Relaxed structures from a DFT study of Cu substituting for Co at the coincidence interface of B20 CoSi(001) with Ti-terminated TiN(111)

They can include metastable forms and reference structures, such as a clean host or a free molecule. Learned potentials proposed many of the starting structures, and made any amorphous part.

A periodic cell (Co71CuN45Si72Ti60), relaxed in r2SCAN with the first 54 atoms held:
249
Lattice="8.7644 0 0 -4.3822 13.1466 0 -0.7296 0.1152 23.0593" pbc="T T T"
N 1.45 0.997 18.618
N 7.294 0.954 18.637
N 2.917 3.534 18.581
N 0.014 3.611 18.566
N 5.823 3.569 18.634
N -1.472 6.168 18.585
N 1.44 6.208 18.599
N 4.365 6.162 18.616
N 4.38 0.949 18.683
N -2.945 8.817 18.679
N -0.006 8.824 18.674
N 2.901 8.774 18.662
N -1.475 11.44 18.699
N -4.361 11.509 18.673
N 1.457 11.472 18.734
Ti 2.895 5.268 19.647
Ti -1.435 2.768 19.661
Ti -1.472 7.897 19.737
Ti 2.973 10.552 19.706
Ti 0.004 0.122 19.779
Ti 2.877 0.099 19.753
Ti 4.371 2.693 19.843
Ti 1.453 2.789 19.82
Ti 5.835 5.296 19.815
Ti -0.015 5.352 19.8
Ti 4.337 7.865 19.83
Ti -2.953 10.542 19.849
Ti 1.444 7.903 19.906
Ti -0.01 10.596 19.942
Ti 1.472 13.241 19.915
Co -0.924 4.048 21.729
Co 3.558 4.154 21.725
Si 2.731 1.835 21.796
Si -1.687 6.347 21.818
Si 2.69 6.474 21.803
Si 6.923 1.785 21.872
Co -0.784 8.612 21.863
Co 3.519 8.699 21.856
Co -0.718 12.825 21.891
Co 3.406 12.785 21.879
Si -1.666 10.73 22
Si 2.469 10.727 22.034
Si 1.313 4.169 22.196
Si -3.056 12.839 22.184
Si 5.69 4.057 22.405
Si -3.041 8.518 22.393
Co 0.435 1.923 22.494
Co 0.453 6.366 22.608
Co 4.849 6.366 22.59
Si 1.326 8.508 22.609
Co 4.795 1.92 22.721
Co -3.926 10.729 22.677
Si 1.307 12.811 22.71
Co 0.402 10.696 22.89
Co -1.029 5.253 0.845
Co 3.334 5.26 0.804
Co 3.31 0.837 0.854
Co 7.763 0.876 0.943
Si -0.128 3.102 0.876
Si 4.189 3.124 0.887
Si -0.158 7.498 0.947
Si 4.249 7.517 0.932
Co -1.062 9.613 0.975
Co 3.351 9.649 1.016
Si 4.254 11.868 1.022
Si -0.195 11.885 1.053
Si 1.21 0.912 1.695
Si 1.215 5.285 1.669
Si 5.588 5.293 1.662
Si 5.573 0.922 1.777
Co 2.081 3.044 1.761
Co 6.482 3.054 1.777
Co -2.301 7.44 1.806
Co 2.093 7.436 1.811
Si -3.178 9.684 1.772
Si 1.203 9.669 1.864
Co -2.308 11.823 1.875
Co 2.091 11.828 1.905
Co -0.108 3.977 3.036
Co 4.268 3.983 3.03
Si 3.381 1.74 3.116
Si 7.785 1.746 3.136
Si -0.979 6.11 3.09
Si 3.403 6.115 3.088
Co -0.128 8.344 3.114
Co 4.271 8.358 3.11
Co -0.124 12.756 3.143
Co 4.278 12.758 3.136
Si -0.998 10.503 3.197
Si 3.407 10.513 3.21
Si 2.027 3.926 3.895
Si 6.417 3.925 3.894
Co 1.161 1.784 3.997
Co 5.531 1.783 3.994
Co 1.154 6.168 3.964
Co 5.536 6.173 3.953
Si -2.354 8.312 3.961
Si 2.033 8.31 3.966
Si -2.366 12.695 3.994
Si 2.023 12.696 4.008
Co -3.226 10.552 4.055
Co 1.146 10.554 4.064
Co -1.022 5.253 5.232
Co 3.342 5.251 5.227
Co 3.337 0.868 5.293
Co 7.734 0.871 5.295
Si -0.166 3.101 5.291
Si 4.208 3.099 5.28
Si -0.165 7.498 5.326
Si 4.228 7.495 5.331
Co -1.053 9.629 5.332
Co 3.345 9.635 5.329
Si -0.175 11.87 5.389
Si 4.219 11.874 5.389
Si 5.602 5.257 6.018
Co 6.466 3.035 6.14
Si 1.202 5.293 6.085
Si 1.192 0.911 6.17
Si 5.587 0.901 6.15
Co 2.079 3.044 6.154
Co -2.305 7.414 6.223
Co 2.054 7.473 6.173
Si -3.18 9.685 6.199
Si 1.2 9.697 6.201
Co -2.312 11.818 6.263
Co 2.079 11.824 6.253
Co -0.099 3.96 7.405
Co 4.316 4.005 7.386
Si 3.331 6.136 7.424
Si 3.381 1.729 7.515
Si -0.915 6.11 7.482
Co -0.115 8.366 7.491
Co 4.281 8.353 7.501
Co -0.095 12.744 7.515
Co 4.271 12.753 7.528
Si 7.788 1.725 7.585
Si -0.987 10.517 7.632
Si 3.399 10.519 7.619
Si 2.007 3.907 8.247
Co 5.564 1.77 8.349
Si 6.484 3.857 8.273
Co 1.139 6.188 8.329
Cu 5.556 6.152 8.269
Co 1.12 1.813 8.438
Si 2.021 8.311 8.357
Si -2.316 8.358 8.37
Si -2.386 12.682 8.406
Si 2.06 12.697 8.419
Co -3.249 10.551 8.491
Co 1.155 10.552 8.452
Co 3.319 5.245 9.463
Co 3.332 0.856 9.634
Si 4.225 3.119 9.635
Co -1.022 5.18 9.618
Co 3.36 9.562 9.743
Si 4.21 7.431 9.768
Co -0.996 9.569 9.792
Co 7.735 0.852 9.86
Si -0.145 7.387 9.988
Si -0.158 11.869 9.957
Si -0.142 3.082 10.183
Si 4.227 11.759 10.163
Si 1.242 5.178 10.359
Si 5.337 5.188 10.406
Si 5.456 0.994 10.489
Co 2.2 3.091 10.458
Co 6.318 3.145 10.482
Co -2.359 7.216 10.47
Co 2.109 7.304 10.503
Si 1.227 9.578 10.545
Si 1.267 0.941 10.561
Si -3.169 9.454 10.558
Co -2.293 11.773 10.632
Co 1.992 11.878 10.629
Ti 4.388 2.692 12.44
Ti 2.913 5.329 12.417
Ti 2.91 0.087 12.515
Ti -0.038 5.396 12.5
Ti 4.366 8.025 12.46
Ti -1.505 8.065 12.53
Ti -0.01 10.632 12.543
Ti -4.394 13.142 12.536
Ti 1.414 2.684 12.603
Ti 7.307 2.656 12.584
Ti 1.445 8.031 12.627
Ti 2.906 10.577 12.563
Ti 5.896 5.379 12.69
Ti -2.944 10.66 12.71
Ti 1.487 13.161 12.701
N 4.38 4.456 13.643
N -0.015 1.785 13.739
N 2.921 1.832 13.672
N 5.832 1.825 13.726
N -1.439 4.413 13.69
N 1.447 4.488 13.659
N -0.028 7.116 13.687
N 2.915 7.102 13.683
N 5.823 7.161 13.705
N -1.477 9.762 13.741
N -0.018 12.361 13.728
N 4.36 9.72 13.76
N 1.45 9.762 13.779
N 2.93 12.313 13.792
N -2.924 12.394 13.774
Ti 1.456 0.955 14.933
Ti 4.364 0.963 14.943
Ti -0.018 3.601 14.923
Ti 2.933 3.598 14.856
Ti 5.829 3.56 14.894
Ti -1.471 6.217 14.909
Ti 1.458 6.206 14.865
Ti 4.355 6.213 14.88
Ti -2.936 8.84 14.944
Ti 2.915 8.839 14.943
Ti -0.025 8.855 14.942
Ti 7.31 0.945 14.958
Ti -1.444 11.485 14.962
Ti 1.438 11.456 14.966
Ti 4.359 11.484 14.994
N -0.008 5.348 16.145
N 2.914 5.338 16.127
N 5.827 5.341 16.148
N 1.466 2.714 16.154
N 4.371 2.706 16.15
N 7.291 2.706 16.159
N -1.475 7.965 16.184
N 1.443 7.969 16.185
N 4.368 7.961 16.177
N -2.925 10.591 16.222
N -0.013 10.588 16.227
N 2.908 10.579 16.215
N -4.387 13.222 16.203
N -1.457 13.217 16.2
N 1.442 13.215 16.214
Ti 0.007 1.826 17.404
Ti 2.916 1.832 17.417
Ti 5.824 1.817 17.421
Ti 1.443 4.446 17.355
Ti 4.392 4.443 17.399
Ti -1.481 4.47 17.403
Ti -0.003 7.084 17.416
Ti 2.905 7.091 17.418
Ti 5.817 7.079 17.427
Ti -2.932 12.329 17.432
Ti -1.467 9.725 17.485
Ti 1.436 9.719 17.485
Ti 4.374 9.709 17.469
Ti 0.005 12.331 17.507
Ti 2.905 12.357 17.473

A slab (Co71CuN45Si72Ti60, net moment 10.5 μB), relaxed in r2SCAN with the first 54 atoms held:
249
Lattice="8.7644 0 0 -4.3822 13.1466 0 0 0 34.04" pbc="T T F"
N 2.917 3.534 12.516
N 0.014 3.611 12.501
N -1.472 6.168 12.519
N 1.44 6.208 12.533
N 4.38 0.949 12.618
N 1.45 0.997 12.553
N 7.294 0.954 12.572
N 5.823 3.569 12.569
N 4.365 6.162 12.551
N -0.006 8.824 12.609
N 2.901 8.774 12.597
N 5.819 8.817 12.614
N -1.475 11.44 12.634
N 4.403 11.509 12.608
N 1.457 11.472 12.668
Ti 7.329 2.768 13.596
Ti 2.895 5.268 13.582
Ti 2.973 10.552 13.641
Ti 0.004 0.122 13.714
Ti 2.877 0.099 13.688
Ti -0.015 5.352 13.735
Ti -1.472 7.897 13.672
Ti 5.854 0.094 13.85
Ti 4.371 2.693 13.777
Ti 1.453 2.789 13.754
Ti 5.835 5.296 13.75
Ti 1.444 7.903 13.841
Ti 4.337 7.865 13.765
Ti -2.953 10.542 13.784
Ti -0.01 10.596 13.877
Si 2.731 1.835 15.731
Co -0.924 4.048 15.664
Co 3.558 4.154 15.66
Si 2.69 6.474 15.738
Si 6.923 1.785 15.807
Si -1.687 6.347 15.753
Co -0.784 8.612 15.798
Co 3.519 8.699 15.791
Co -0.718 12.825 15.825
Co 3.406 12.785 15.813
Si -1.666 10.73 15.935
Si 2.469 10.727 15.968
Si 1.313 4.169 16.13
Si -3.056 12.839 16.119
Si 5.69 4.057 16.34
Si 5.723 8.518 16.328
Co 0.435 1.923 16.429
Co 0.453 6.366 16.543
Co 4.849 6.366 16.525
Si 1.326 8.508 16.544
Co 4.838 10.729 16.612
Si 1.307 12.811 16.645
Co 4.795 1.92 16.656
Co 0.402 10.696 16.824
Ti -0.01 0.081 6.524
Ti 2.912 0.08 6.526
Ti 5.834 0.082 6.527
Ti 1.451 2.716 6.505
Ti 4.373 2.715 6.507
Ti 7.296 2.717 6.509
Ti -0.01 5.357 6.502
Ti 2.911 5.357 6.504
Ti 5.835 5.36 6.505
Ti -1.471 7.991 6.519
Ti 1.449 7.992 6.519
Ti 4.374 7.991 6.52
Ti -2.931 10.608 6.531
Ti -0.01 10.608 6.533
Ti 2.912 10.61 6.535
N -0.01 1.831 7.634
N 2.916 1.831 7.635
N 5.833 1.831 7.637
N -1.473 4.468 7.623
N 1.453 4.468 7.624
N 4.373 4.469 7.623
N -0.011 7.105 7.639
N 2.912 7.104 7.637
N 5.833 7.106 7.641
N -1.47 9.73 7.66
N 1.451 9.73 7.662
N 4.371 9.729 7.66
N 2.91 12.35 7.658
N -2.928 12.35 7.657
N -0.009 12.35 7.659
Ti -0.013 3.582 8.833
Ti 2.917 3.58 8.837
Ti 5.832 3.575 8.835
Ti -1.471 6.214 8.844
Ti 1.453 6.214 8.833
Ti 4.37 6.211 8.84
Ti 4.373 0.946 8.862
Ti 7.293 0.949 8.857
Ti 1.454 0.953 8.853
Ti -2.93 8.847 8.874
Ti -0.011 8.845 8.874
Ti 2.909 8.843 8.872
Ti -1.464 11.472 8.884
Ti 1.45 11.469 8.882
Ti 4.373 11.471 8.874
N -0.009 0.074 10.124
N 2.92 0.064 10.125
N 5.829 0.068 10.136
N 1.457 2.704 10.092
N 4.378 2.697 10.097
N 7.291 2.704 10.094
N -0.01 5.345 10.091
N 2.914 5.334 10.084
N 5.83 5.337 10.091
N -1.475 7.966 10.12
N 1.448 7.971 10.124
N 4.372 7.966 10.118
N -2.929 10.59 10.139
N 2.908 10.589 10.14
N -0.009 10.589 10.151
Ti 0.006 1.829 11.339
Ti 1.438 4.448 11.305
Ti 4.392 4.443 11.346
Ti -1.482 4.471 11.341
Ti 2.917 1.825 11.356
Ti 5.827 1.812 11.358
Ti -0.004 7.092 11.362
Ti 2.906 7.094 11.361
Ti 5.819 7.078 11.368
Ti -1.464 9.723 11.417
Ti 1.437 9.722 11.421
Ti 4.372 9.714 11.395
Ti -2.937 12.325 11.366
Ti 0.008 12.326 11.438
Ti 2.908 12.355 11.401
Co 2.56 0.958 17.848
Co -1.782 5.375 17.844
Co 2.594 5.376 17.805
Co 7.02 0.998 17.944
Si -0.875 3.224 17.879
Si 3.455 3.244 17.883
Si -0.891 7.61 17.943
Si 3.506 7.627 17.928
Co -1.81 9.732 17.966
Co 2.616 9.76 18.011
Si -0.923 12.005 18.041
Si 3.509 11.985 18.012
Si 0.465 1.039 18.704
Si 0.474 5.404 18.676
Si 4.842 5.406 18.677
Si 4.836 1.047 18.779
Co 1.346 3.16 18.759
Co 5.74 3.176 18.788
Co 1.358 7.54 18.813
Co 5.729 7.534 18.802
Si 4.842 9.792 18.774
Si 0.469 9.779 18.858
Co -3.041 11.93 18.858
Co 1.355 11.947 18.903
Co -0.842 4.102 20.044
Co 3.52 4.1 20.038
Si 2.644 1.868 20.124
Si 7.047 1.875 20.141
Si -1.722 6.22 20.119
Si 2.663 6.224 20.114
Co -0.863 8.451 20.11
Co 3.536 8.457 20.107
Co -0.87 12.882 20.125
Co 3.543 12.879 20.123
Si -1.734 10.611 20.187
Si 2.668 10.62 20.197
Si 1.29 4.05 20.924
Si 5.669 4.052 20.926
Co 0.422 1.918 21
Co 4.792 1.917 21.003
Co 0.418 6.275 20.99
Co 4.797 6.272 20.986
Si 1.294 8.408 20.975
Si 5.673 8.411 20.967
Co 0.41 10.665 21.048
Co 4.801 10.663 21.035
Si -3.1 12.82 20.981
Si 1.28 12.822 20.997
Co 2.605 0.998 22.289
Co 6.988 0.999 22.289
Si -0.902 3.235 22.321
Si 3.476 3.233 22.322
Co -1.776 5.361 22.272
Co 2.607 5.362 22.272
Si -0.901 7.594 22.345
Si 3.484 7.593 22.343
Co -1.781 9.738 22.312
Co 2.606 9.736 22.309
Si -0.908 11.992 22.36
Si 3.476 11.992 22.351
Si 0.462 1.045 23.141
Si 0.469 5.412 23.135
Si 4.851 5.41 23.135
Si 4.844 1.042 23.152
Co 1.337 3.18 23.196
Co 5.718 3.179 23.195
Co 1.334 7.553 23.212
Co 5.719 7.553 23.212
Si 0.466 9.791 23.17
Si 4.849 9.793 23.168
Co -3.05 11.943 23.209
Co 1.334 11.943 23.222
Si 7.03 1.87 24.549
Co -0.84 4.104 24.475
Co 3.541 4.101 24.476
Si -1.73 6.24 24.547
Si 2.652 6.239 24.546
Co -0.844 8.485 24.498
Co 3.542 8.477 24.493
Co -0.841 12.871 24.495
Co 3.534 12.873 24.484
Si 2.653 1.871 24.555
Si -1.738 10.628 24.576
Si 2.65 10.618 24.558
Si -3.102 12.833 25.316
Co 0.404 1.891 25.372
Co 4.786 1.88 25.385
Si 1.284 4.043 25.356
Si 5.666 4.036 25.359
Co 0.403 6.268 25.371
Co 4.787 6.261 25.367
Si 1.288 8.419 25.376
Si 5.671 8.425 25.368
Co 0.408 10.644 25.392
Co 4.785 10.678 25.386
Si 1.284 12.805 25.374
Co -1.737 5.332 26.646
Co 2.645 5.328 26.648
Co 2.61 0.922 26.662
Co 7.03 0.96 26.656
Co -1.751 9.734 26.689
Co 2.654 9.719 26.672
Si -0.862 3.201 26.923
Si 3.52 3.181 26.924
Si 3.509 7.544 26.909
Si -0.864 7.57 26.923
Si -0.814 11.962 26.921
Si 3.504 11.965 26.883
Si 0.471 1.012 27.55
Co 1.333 3.145 27.49
Co 5.706 3.129 27.489
Si 0.499 5.343 27.532
Si 4.884 5.328 27.529
Co 1.321 7.51 27.497
Co 5.706 7.492 27.479
Si 4.845 9.643 27.532
Co 1.341 11.897 27.51
Si 4.885 0.961 27.557
Si 0.507 9.722 27.563
Cu -3.013 11.858 27.567

A slab (Co71CuN45Si72Ti60, net moment 8.4 μB), relaxed in r2SCAN with the first 54 atoms held:
249
Lattice="8.7644 0 0 -4.3822 13.1466 0 0 0 34.04" pbc="T T F"
N 2.917 3.534 12.516
N 0.014 3.611 12.501
N -1.472 6.168 12.519
N 1.44 6.208 12.533
N 4.38 0.949 12.618
N 1.45 0.997 12.553
N 7.294 0.954 12.572
N 5.823 3.569 12.569
N 4.365 6.162 12.551
N -0.006 8.824 12.609
N 2.901 8.774 12.597
N 5.819 8.817 12.614
N -1.475 11.44 12.634
N 4.403 11.509 12.608
N 1.457 11.472 12.668
Ti 7.329 2.768 13.596
Ti 2.895 5.268 13.582
Ti 2.973 10.552 13.641
Ti 0.004 0.122 13.714
Ti 2.877 0.099 13.688
Ti -0.015 5.352 13.735
Ti -1.472 7.897 13.672
Ti 5.854 0.094 13.85
Ti 4.371 2.693 13.777
Ti 1.453 2.789 13.754
Ti 5.835 5.296 13.75
Ti 1.444 7.903 13.841
Ti 4.337 7.865 13.765
Ti -2.953 10.542 13.784
Ti -0.01 10.596 13.877
Si 2.731 1.835 15.731
Co -0.924 4.048 15.664
Co 3.558 4.154 15.66
Si 2.69 6.474 15.738
Si 6.923 1.785 15.807
Si -1.687 6.347 15.753
Co -0.784 8.612 15.798
Co 3.519 8.699 15.791
Co -0.718 12.825 15.825
Co 3.406 12.785 15.813
Si -1.666 10.73 15.935
Si 2.469 10.727 15.968
Si 1.313 4.169 16.13
Si -3.056 12.839 16.119
Si 5.69 4.057 16.34
Si 5.723 8.518 16.328
Co 0.435 1.923 16.429
Co 0.453 6.366 16.543
Co 4.849 6.366 16.525
Si 1.326 8.508 16.544
Co 4.838 10.729 16.612
Si 1.307 12.811 16.645
Co 4.795 1.92 16.656
Co 0.402 10.696 16.824
Ti -0.01 0.081 6.525
Ti 2.912 0.08 6.527
Ti 5.834 0.082 6.527
Ti 1.451 2.716 6.506
Ti 4.373 2.715 6.508
Ti 7.296 2.717 6.51
Ti -0.01 5.357 6.502
Ti 2.911 5.357 6.504
Ti 5.835 5.36 6.505
Ti -1.471 7.991 6.52
Ti 1.449 7.992 6.52
Ti 4.374 7.991 6.52
Ti -2.931 10.608 6.531
Ti -0.011 10.608 6.534
Ti 2.912 10.61 6.536
N -0.01 1.831 7.635
N 2.915 1.831 7.636
N 5.833 1.831 7.638
N -1.472 4.468 7.623
N 1.453 4.468 7.624
N 4.373 4.469 7.624
N -0.011 7.105 7.639
N 2.912 7.104 7.637
N 5.833 7.106 7.642
N -1.47 9.73 7.661
N 1.451 9.73 7.662
N 4.371 9.729 7.66
N 2.91 12.35 7.658
N -2.928 12.35 7.658
N -0.009 12.351 7.66
Ti -0.012 3.582 8.833
Ti 2.917 3.58 8.838
Ti 5.832 3.575 8.835
Ti -1.471 6.214 8.845
Ti 1.453 6.214 8.834
Ti 4.37 6.211 8.841
Ti 4.373 0.946 8.862
Ti 7.293 0.949 8.858
Ti 1.454 0.953 8.853
Ti -2.93 8.847 8.875
Ti -0.011 8.845 8.874
Ti 2.909 8.843 8.872
Ti -1.464 11.472 8.884
Ti 1.45 11.469 8.883
Ti 4.373 11.471 8.874
N -0.009 0.074 10.124
N 2.921 0.064 10.126
N 5.829 0.068 10.136
N 1.457 2.704 10.092
N 4.378 2.697 10.097
N 7.291 2.704 10.094
N -0.01 5.345 10.091
N 2.914 5.334 10.084
N 5.83 5.337 10.091
N -1.475 7.966 10.121
N 1.448 7.971 10.124
N 4.372 7.966 10.118
N -2.929 10.59 10.139
N 2.908 10.589 10.141
N -0.009 10.589 10.151
Ti 0.006 1.829 11.339
Ti 1.438 4.448 11.306
Ti 4.392 4.443 11.346
Ti -1.482 4.471 11.341
Ti 2.917 1.825 11.356
Ti 5.827 1.812 11.358
Ti -0.004 7.092 11.362
Ti 2.906 7.094 11.361
Ti 5.819 7.078 11.369
Ti -1.464 9.723 11.417
Ti 1.437 9.722 11.421
Ti 4.372 9.714 11.395
Ti -2.937 12.325 11.366
Ti 0.008 12.326 11.438
Ti 2.908 12.355 11.401
Co 2.559 0.958 17.848
Co -1.782 5.374 17.844
Co 2.593 5.376 17.805
Co 7.02 0.998 17.944
Si -0.874 3.224 17.88
Si 3.454 3.244 17.884
Si -0.892 7.61 17.942
Si 3.506 7.627 17.928
Co -1.81 9.731 17.966
Co 2.616 9.761 18.011
Si -0.923 12.005 18.041
Si 3.509 11.986 18.012
Si 0.465 1.039 18.705
Si 0.473 5.403 18.677
Si 4.842 5.405 18.677
Si 4.835 1.047 18.78
Co 1.344 3.16 18.76
Co 5.74 3.176 18.788
Co 1.358 7.538 18.812
Co 5.729 7.533 18.802
Si 4.842 9.793 18.774
Si 0.469 9.778 18.857
Co -3.042 11.93 18.86
Co 1.355 11.947 18.901
Co -0.843 4.101 20.047
Co 3.52 4.099 20.038
Si 2.642 1.868 20.125
Si 7.049 1.876 20.141
Si -1.722 6.218 20.12
Si 2.662 6.223 20.114
Co -0.863 8.449 20.109
Co 3.537 8.457 20.106
Co -0.871 12.882 20.125
Co 3.545 12.879 20.124
Si -1.733 10.611 20.185
Si 2.67 10.623 20.197
Si 1.289 4.048 20.926
Si 5.668 4.052 20.927
Co 0.424 1.916 21.008
Co 4.789 1.918 21.001
Co 0.419 6.273 20.992
Co 4.796 6.272 20.986
Si 1.295 8.407 20.973
Si 5.673 8.41 20.964
Co 0.409 10.664 21.044
Co 4.804 10.667 21.037
Si -3.103 12.82 20.987
Si 1.281 12.822 20.994
Co 2.595 0.999 22.295
Co 6.992 0.998 22.282
Si -0.902 3.231 22.327
Si 3.473 3.233 22.322
Co -1.774 5.357 22.276
Co 2.603 5.36 22.272
Si -0.901 7.591 22.34
Si 3.485 7.595 22.34
Co -1.782 9.736 22.308
Co 2.607 9.74 22.306
Si -0.911 11.992 22.355
Si 3.484 11.995 22.361
Si 4.844 1.04 23.142
Si 0.467 5.408 23.143
Si 4.851 5.414 23.136
Si 0.46 1.039 23.171
Co 1.33 3.177 23.206
Co 5.713 3.18 23.192
Co 1.336 7.55 23.209
Co 5.721 7.552 23.211
Si 0.47 9.792 23.164
Si 4.851 9.796 23.165
Co -3.042 11.949 23.227
Co 1.332 11.944 23.213
Si 2.646 1.875 24.547
Si 7.026 1.855 24.536
Co -0.84 4.094 24.49
Co 3.544 4.108 24.472
Si -1.729 6.236 24.548
Si 2.654 6.242 24.545
Co -0.843 8.482 24.486
Co 3.543 8.485 24.488
Co -0.846 12.878 24.479
Co 3.509 12.872 24.493
Si -1.732 10.628 24.561
Si 2.647 10.633 24.565
Co 0.381 1.889 25.438
Co 4.798 1.876 25.363
Si 1.286 4.038 25.37
Si 5.671 4.034 25.361
Co 0.405 6.267 25.376
Co 4.789 6.267 25.371
Si 1.284 8.419 25.364
Si 5.67 8.421 25.37
Co 0.405 10.654 25.373
Co 4.784 10.658 25.386
Si -3.128 12.825 25.379
Si 1.288 12.831 25.363
Co 2.665 0.963 26.63
Co 2.654 5.341 26.645
Co -1.736 5.345 26.655
Co -1.732 9.724 26.661
Co 2.643 9.706 26.663
Cu 7.069 0.99 26.844
Si 3.552 3.207 26.894
Si -0.862 7.573 26.922
Si 3.522 7.57 26.917
Si -0.845 11.957 26.913
Si -0.816 3.264 26.99
Si 3.541 11.868 26.962
Co 5.731 3.132 27.483
Co 1.372 3.16 27.517
Si 4.889 5.342 27.532
Co 1.326 7.524 27.495
Co 5.708 7.513 27.494
Si 0.501 9.736 27.53
Si 4.899 9.713 27.549
Co -3.042 11.915 27.508
Co 1.352 11.922 27.461
Si 0.671 0.997 27.649
Si 4.812 0.966 27.564
Si 0.527 5.366 27.552
